Relaxed structures: P4/mmm Sr2Nb5O9(001) on P42/mnm TaO2(100)

5 cells of Sr2Nb5O9(001) on 6 of TaO2(100), with [110] along [01-1]; the film is strained by +1.3% and −2.4% in the plane and +0.5% along its normal. The learned potential PET-MAD placed the film on the substrate, for up to three pairs of terminations. DFT then relaxed up to 6 Å on each side of the interface, with the rest of the substrate held and the rest of the film rigid, and the same atoms of each slab alone.

The interface (25 Nb, 105 O, 10 Sr and 30 Ta atoms), relaxed in r2SCAN+rVV10:
170
Lattice="2.8534 4.948 0 -14.267 4.948 0 0 0 38.4" pbc="T T F"
O -12.837 5.333 6.974
O -9.983 5.333 6.974
O -7.13 5.333 6.974
O -4.277 5.333 6.974
O -1.423 5.333 6.974
O 1.43 5.333 6.974
Ta -11.409 4.895 8.21
Ta -8.555 4.895 8.21
Ta -5.702 4.895 8.21
Ta -2.848 4.895 8.21
Ta 0.005 4.895 8.21
Ta -11.409 9.843 8.21
O -9.984 3.616 8.903
O -7.131 3.616 8.903
O -4.277 3.616 8.903
O -1.424 3.616 8.903
O 1.429 3.616 8.903
O -9.984 8.564 8.903
O -2.858 1.283 9.561
O -0.004 1.283 9.561
O -11.418 6.231 9.561
O -8.564 6.231 9.561
O -5.711 6.231 9.561
O -2.858 6.231 9.561
Ta -4.281 2.454 10.587
Ta -1.427 2.454 10.587
Ta -12.841 7.402 10.587
Ta -9.988 7.402 10.587
Ta -7.134 7.402 10.587
Ta -4.281 7.402 10.587
O -8.564 3.616 11.556
O -5.711 3.616 11.556
O -2.858 3.616 11.556
O -0.004 3.616 11.556
O -11.418 8.564 11.556
O -8.564 8.564 11.556
O -1.429 1.103 12.008
O -12.843 6.051 12.008
O -9.989 6.051 12.008
O -7.136 6.051 12.008
O -4.283 6.051 12.008
O -1.429 6.051 12.008
Ta 0 0 13.053
Ta -11.414 4.948 13.053
Ta -8.56 4.948 13.053
Ta -5.707 4.948 13.053
Ta -2.853 4.948 13.053
Ta 0 4.948 13.053
O -1.419 3.794 14.04
O -7.144 3.821 14.09
O -4.304 3.815 14.062
O -9.993 3.872 14.113
O 1.393 3.851 14.065
O -9.945 8.783 14.079
O -2.886 1.265 14.536
O -5.724 6.229 14.542
O -11.414 6.275 14.487
O 0.017 1.361 14.592
O -8.55 6.329 14.57
O -2.877 6.281 14.609
Ta -4.195 2.487 15.503
Ta -1.544 2.47 15.491
Ta -10.086 7.443 15.512
Ta -7.026 7.444 15.526
Ta -4.393 7.423 15.54
Ta -12.714 7.48 15.486
O -5.744 3.614 16.515
O -2.847 3.687 16.537
O -0.028 3.652 16.487
O -11.379 8.646 16.625
O -8.566 8.579 16.563
O -8.566 3.659 16.687
O -9.887 6.234 17.131
O -1.423 1.308 17.187
O -7.143 6.318 17.206
O -12.927 6.408 17.151
O -1.509 6.353 17.228
O -4.311 6.242 17.281
Ta -0.107 4.981 17.799
Ta -11.475 5.071 17.76
Ta 0.081 0.139 17.926
Ta -5.75 4.92 17.882
Ta -2.81 4.959 17.917
Ta -8.457 5.032 17.972
O -4.289 4.134 19.028
O 1.419 4.464 19.058
O -10.068 4.663 19.147
O -1.423 4.55 19.26
O -12.794 4.947 19.315
O -7.027 4.857 19.443
Sr -6.226 3.012 21.178
Sr -11.11 5.293 21.297
O -3.032 1.218 21.394
O 0.165 2.165 21.376
Sr -1.981 3.542 21.369
Sr 1.896 4.7 21.403
O -4.644 5.713 21.4
Sr -7.119 6.603 21.397
O -9.305 7.925 21.377
O -8.654 3.771 21.477
O -4.101 3.182 23.042
O -11.714 7.541 23.012
O -13.17 5.071 23.146
Nb 0.544 2.138 23.219
O -6.588 4.709 23.164
Nb -4.547 5.186 23.208
O -2.521 5.533 23.204
Nb -0.589 6.127 23.227
Nb -9.752 8.018 23.206
Nb -8.6 4.102 23.338
O 0.049 4.16 23.345
O -9.206 6.034 23.293
O -7.709 8.531 23.502
O -1.439 1.719 23.552
O -5.084 7.137 23.636
O -3.531 1.269 25.209
O 0.735 2.124 25.2
O -4.521 5.011 25.194
O -9.831 8.061 25.188
Sr -2.021 3.649 25.344
O -8.479 4.252 25.277
Sr -5.967 2.665 25.354
Sr 1.996 4.634 25.35
Sr -11.144 5.613 25.357
Sr -7.126 6.591 25.355
O -1.421 1.667 27.155
O -3.987 3.15 27.155
O 0.007 4.14 27.155
O -6.557 4.636 27.155
O -13.118 5.129 27.155
O -2.562 5.626 27.155
O -9.124 6.119 27.155
O -5.129 7.108 27.155
O -11.693 7.605 27.155
O -7.699 8.594 27.155
Nb 0.579 2.161 27.295
Nb -8.552 4.141 27.295
Nb -4.557 5.13 27.295
Nb -0.563 6.12 27.295
Nb -9.693 8.099 27.295
O -5.983 2.655 29.214
O -1.989 3.645 29.214
O 2.006 4.635 29.214
O -11.12 5.624 29.214
O -7.125 6.614 29.214
Nb -1.419 1.666 29.348
Nb -3.983 3.143 29.348
Nb 0.012 4.133 29.348
Nb -6.555 4.635 29.348
Nb -13.114 5.123 29.348
Nb -2.56 5.624 29.348
Nb -9.119 6.112 29.348
Nb -5.124 7.102 29.348
Nb -11.691 7.603 29.348
Nb -7.696 8.593 29.348
Nb 0.581 2.168 31.296
Nb -8.55 4.147 31.296
Nb -4.555 5.136 31.296
Nb -0.561 6.126 31.296
Nb -9.691 8.105 31.296
O -1.421 1.669 31.41
O -3.988 3.153 31.414
O 0.006 4.143 31.414
O -6.557 4.638 31.41
O -13.119 5.132 31.414
O -2.562 5.627 31.41
O -9.124 6.122 31.414
O -5.13 7.111 31.414
O -11.693 7.606 31.41
O -7.698 8.596 31.41

The strained slab of P4/mmm Sr2Nb5O9(001) alone (25 Nb, 45 O and 10 Sr atoms), relaxed in r2SCAN+rVV10:
80
Lattice="2.8534 4.948 0 -14.267 4.948 0 0 0 24" pbc="T T F"
O -0.365 5.839 6.949
O 0.647 2.328 7.009
O -8.229 4.148 6.963
O -4.879 5.224 6.961
O -10.08 8.12 6.951
Sr -6.104 2.828 7.243
Sr -1.772 3.658 7.245
Sr -11.249 5.842 7.245
Sr -7.03 6.501 7.241
Sr 1.962 4.601 7.266
O -10.569 3.697 8.641
O -3.934 3.191 8.7
O -2.574 5.697 8.729
O -9.127 6.156 8.795
Nb -3.417 1.222 8.859
O -1.411 1.685 8.907
Nb -8.586 4.175 8.885
O -13.119 5.173 8.894
Nb -4.537 5.161 8.883
Nb -9.688 8.141 8.86
Nb 0.57 2.187 8.977
O -5.164 7.133 8.971
O -0.018 4.153 9.064
O -6.555 4.636 9.086
O -11.711 7.635 9.07
O -3.49 1.27 10.821
O -8.697 4.191 10.835
O -4.446 5.105 10.834
O -9.598 8.13 10.821
O 0.537 2.125 10.898
Sr -5.987 2.686 11.091
Sr -1.994 3.678 11.107
Sr 1.995 4.654 11.082
Sr -11.123 5.654 11.108
Sr -7.136 6.631 11.09
O -1.429 1.69 12.802
O -3.996 3.172 12.802
O -10.56 3.669 12.802
O -0.001 4.162 12.802
O -6.565 4.658 12.802
O -13.127 5.152 12.802
O -2.571 5.648 12.802
O -9.132 6.141 12.802
O -5.137 7.131 12.802
O -11.702 7.627 12.802
Nb -3.424 1.194 12.943
Nb 0.57 2.183 12.943
Nb -8.56 4.163 12.943
Nb -4.566 5.152 12.943
Nb -9.702 8.121 12.943
O -5.992 2.678 14.861
O -1.997 3.667 14.861
O 1.998 4.657 14.861
O -11.128 5.647 14.861
O -7.133 6.636 14.861
Nb -1.427 1.688 14.996
Nb -3.991 3.166 14.995
Nb -10.558 3.667 14.996
Nb 0.004 4.155 14.995
Nb -6.563 4.657 14.996
Nb -13.122 5.145 14.995
Nb -2.568 5.646 14.996
Nb -9.127 6.134 14.995
Nb -5.133 7.124 14.995
Nb -11.699 7.626 14.996
Nb -3.422 1.2 16.943
Nb 0.572 2.19 16.943
Nb -8.559 4.169 16.943
Nb -4.564 5.159 16.943
Nb -9.7 8.127 16.943
O -1.429 1.691 17.058
O -3.997 3.175 17.061
O -10.56 3.67 17.058
O -0.002 4.165 17.061
O -6.565 4.66 17.058
O -13.128 5.155 17.061
O -2.57 5.649 17.058
O -9.133 6.144 17.061
O -5.138 7.134 17.061
O -11.701 7.629 17.058

The interface (25 Nb, 105 O, 10 Sr and 30 Ta atoms), relaxed in r2SCAN+rVV10:
170
Lattice="2.8534 4.948 0 -14.267 4.948 0 0 0 38.4" pbc="T T F"
O -12.837 5.333 6.938
O -9.983 5.333 6.938
O -7.13 5.333 6.938
O -4.277 5.333 6.938
O -1.423 5.333 6.938
O 1.43 5.333 6.938
Ta -11.409 4.895 8.173
Ta -8.555 4.895 8.173
Ta -5.702 4.895 8.173
Ta -2.848 4.895 8.173
Ta 0.005 4.895 8.173
Ta -11.409 9.843 8.173
O -9.984 3.616 8.867
O -7.131 3.616 8.867
O -4.277 3.616 8.867
O -1.424 3.616 8.867
O 1.429 3.616 8.867
O -9.984 8.564 8.867
O -2.858 1.283 9.524
O -0.004 1.283 9.524
O -11.418 6.231 9.524
O -8.564 6.231 9.524
O -5.711 6.231 9.524
O -2.858 6.231 9.524
Ta -4.281 2.454 10.55
Ta -1.427 2.454 10.55
Ta -12.841 7.402 10.55
Ta -9.988 7.402 10.55
Ta -7.134 7.402 10.55
Ta -4.281 7.402 10.55
O -8.564 3.616 11.52
O -5.711 3.616 11.52
O -2.858 3.616 11.52
O -0.004 3.616 11.52
O -11.418 8.564 11.52
O -8.564 8.564 11.52
O -1.429 1.103 11.971
O -12.843 6.051 11.971
O -9.989 6.051 11.971
O -7.136 6.051 11.971
O -4.283 6.051 11.971
O -1.429 6.051 11.971
Ta 0 0 13.016
Ta -11.414 4.948 13.016
Ta -8.56 4.948 13.016
Ta -5.707 4.948 13.016
Ta -2.853 4.948 13.016
Ta 0 4.948 13.016
O -9.99 3.824 14.005
O 1.436 3.8 14.004
O -9.985 8.79 14.022
O -4.277 3.835 14.059
O -7.146 3.865 14.075
O -1.446 3.854 14.059
O -8.618 6.282 14.415
O -0.037 1.274 14.484
O -11.424 6.313 14.531
O -2.833 6.273 14.472
O -5.675 6.351 14.463
O -2.844 1.353 14.558
Ta -9.883 7.441 15.442
Ta -7.204 7.405 15.421
Ta -7.005 2.484 15.532
Ta -4.408 2.492 15.539
Ta -1.336 2.491 15.481
Ta 1.289 2.485 15.46
O -11.428 8.568 16.394
O -2.878 3.577 16.515
O -8.485 8.585 16.534
O -8.613 3.442 16.601
O -5.726 3.648 16.632
O 0.02 3.695 16.586
O -7.223 5.973 16.783
O -4.286 6.028 17.002
O -9.9 6.217 17.021
O -12.756 6.251 17.126
O -1.514 1.413 17.208
O -1.456 6.126 17.214
Ta -0.048 0.035 17.681
Ta -8.565 4.88 17.881
Ta -2.892 4.853 17.869
Ta -11.335 5.006 17.856
Ta 0.132 4.979 17.968
Ta -5.918 5.102 18.083
O -9.989 9.242 18.788
O -1.455 4.195 19.005
O -4.327 4.422 19.012
O 1.63 4.542 19.206
O -10.094 4.877 19.302
O -7.235 5.761 19.312
O -1.191 1.402 21.325
O -3.755 2.847 21.333
Nb -1.755 3.408 21.335
Nb 2.233 4.349 21.342
O -2.353 5.362 21.338
O -4.915 6.82 21.345
O -11.456 7.303 21.333
Nb -5.775 2.39 21.394
O 0.232 3.86 21.359
O -6.323 4.337 21.388
O -12.884 4.864 21.391
Nb -10.844 5.282 21.384
O -8.9 5.844 21.443
Nb -6.928 6.29 21.387
O -7.472 8.261 21.417
Nb -1.192 1.384 23.369
Nb -3.754 2.864 23.374
Nb 0.233 3.853 23.384
Nb -6.328 4.341 23.428
Nb -12.898 4.84 23.425
Nb -2.331 5.332 23.385
Nb -4.893 6.818 23.404
Nb -11.47 7.323 23.386
O 0.803 1.875 23.48
O -8.327 3.846 23.513
O -4.329 4.84 23.488
Nb -8.904 5.828 23.457
O -0.335 5.833 23.468
O -9.474 7.809 23.516
Nb -7.479 8.31 23.455
Nb -5.755 2.363 25.426
Nb -1.764 3.354 25.418
Nb 2.227 4.348 25.419
Nb -10.905 5.341 25.437
Nb -6.896 6.323 25.441
O -1.196 1.377 25.575
O -3.757 2.856 25.575
O 0.231 3.856 25.581
O -6.319 4.345 25.604
O -12.902 4.849 25.611
O -2.329 5.332 25.577
O -8.901 5.832 25.629
O -4.898 6.816 25.591
O -11.476 7.318 25.59
O -7.472 8.308 25.626
Sr 0.811 1.873 27.309
Sr -8.32 3.852 27.309
Sr -4.325 4.842 27.309
Sr -0.331 5.831 27.309
Sr -9.461 7.811 27.309
O -5.767 2.364 27.534
O -1.772 3.354 27.534
O 2.222 4.343 27.534
O -10.903 5.333 27.534
O -6.909 6.323 27.534
O -1.185 1.382 29.496
Nb -5.754 2.373 29.492
O -3.763 2.87 29.497
Nb -1.759 3.363 29.492
O 0.231 3.86 29.497
O -6.321 4.351 29.496
Nb 2.236 4.352 29.492
O -12.894 4.85 29.497
Nb -10.89 5.342 29.492
O -2.327 5.341 29.496
O -8.899 5.839 29.497
Nb -6.895 6.332 29.492
O -4.905 6.829 29.497
O -11.457 7.32 29.496
O -7.463 8.31 29.496
Sr 0.826 1.887 31.133
Sr -8.305 3.866 31.133
Sr -4.311 4.856 31.133
Sr -0.316 5.846 31.133
Sr -9.447 7.825 31.133
O -5.782 2.349 31.451
O -1.788 3.339 31.451
O 2.207 4.328 31.451
O -10.919 5.318 31.451
O -6.924 6.308 31.451

The strained slab of P4/mmm Sr2Nb5O9(001) alone (25 Nb, 45 O and 10 Sr atoms), relaxed in r2SCAN+rVV10:
80
Lattice="2.8534 4.948 0 -14.267 4.948 0 0 0 24" pbc="T T F"
O -1.081 1.199 6.964
O -3.649 2.684 6.964
O 0.346 3.673 6.963
O -6.218 4.168 6.964
O -12.78 4.664 6.963
O -2.223 5.157 6.964
O -8.785 5.652 6.963
O -4.791 6.643 6.963
O -11.354 7.136 6.964
O -7.358 8.126 6.964
Nb -5.646 2.189 7.058
Nb -1.651 3.178 7.058
Nb 2.344 4.168 7.058
Nb -10.782 5.157 7.058
Nb -6.787 6.147 7.058
Nb -1.081 1.199 9.021
Nb -3.648 2.684 9.019
Nb 0.346 3.673 9.019
Nb -6.217 4.168 9.021
Nb -12.779 4.663 9.019
Nb -2.222 5.157 9.021
Nb -8.785 5.652 9.019
Nb -4.79 6.642 9.019
Nb -11.353 7.136 9.021
Nb -7.358 8.126 9.021
O 0.916 1.694 9.12
O -8.215 3.673 9.12
O -4.22 4.663 9.12
O -0.225 5.652 9.12
O -9.356 7.632 9.12
Nb -5.648 2.188 11.047
Nb -1.653 3.178 11.047
Nb 2.342 4.167 11.047
Nb -10.784 5.157 11.047
Nb -6.789 6.147 11.047
O -1.081 1.199 11.202
O -3.651 2.683 11.199
O 0.344 3.673 11.199
O -6.217 4.168 11.202
O -12.781 4.662 11.199
O -2.223 5.157 11.202
O -8.787 5.652 11.199
O -4.792 6.641 11.199
O -11.354 7.137 11.202
O -7.359 8.126 11.202
Sr 0.923 1.695 12.919
Sr -8.208 3.674 12.919
Sr -4.213 4.664 12.919
Sr -0.218 5.653 12.919
Sr -9.349 7.633 12.919
O -5.655 2.186 13.144
O -1.66 3.176 13.144
O 2.335 4.165 13.144
O -10.791 5.155 13.144
O -6.796 6.144 13.144
O -1.073 1.204 15.106
Nb -5.642 2.195 15.102
O -3.651 2.692 15.107
Nb -1.647 3.185 15.102
O 0.344 3.682 15.107
O -6.209 4.173 15.106
Nb 2.348 4.174 15.102
O -12.782 4.672 15.107
Nb -10.778 5.164 15.102
O -2.214 5.163 15.106
O -8.787 5.661 15.107
Nb -6.783 6.153 15.102
O -4.792 6.651 15.107
O -11.345 7.142 15.106
O -7.35 8.132 15.106
Sr 0.938 1.709 16.743
Sr -8.193 3.688 16.743
Sr -4.198 4.678 16.743
Sr -0.203 5.668 16.743
Sr -9.334 7.647 16.743
O -5.67 2.171 17.061
O -1.675 3.161 17.061
O 2.32 4.15 17.061
O -10.806 5.14 17.061
O -6.811 6.13 17.061
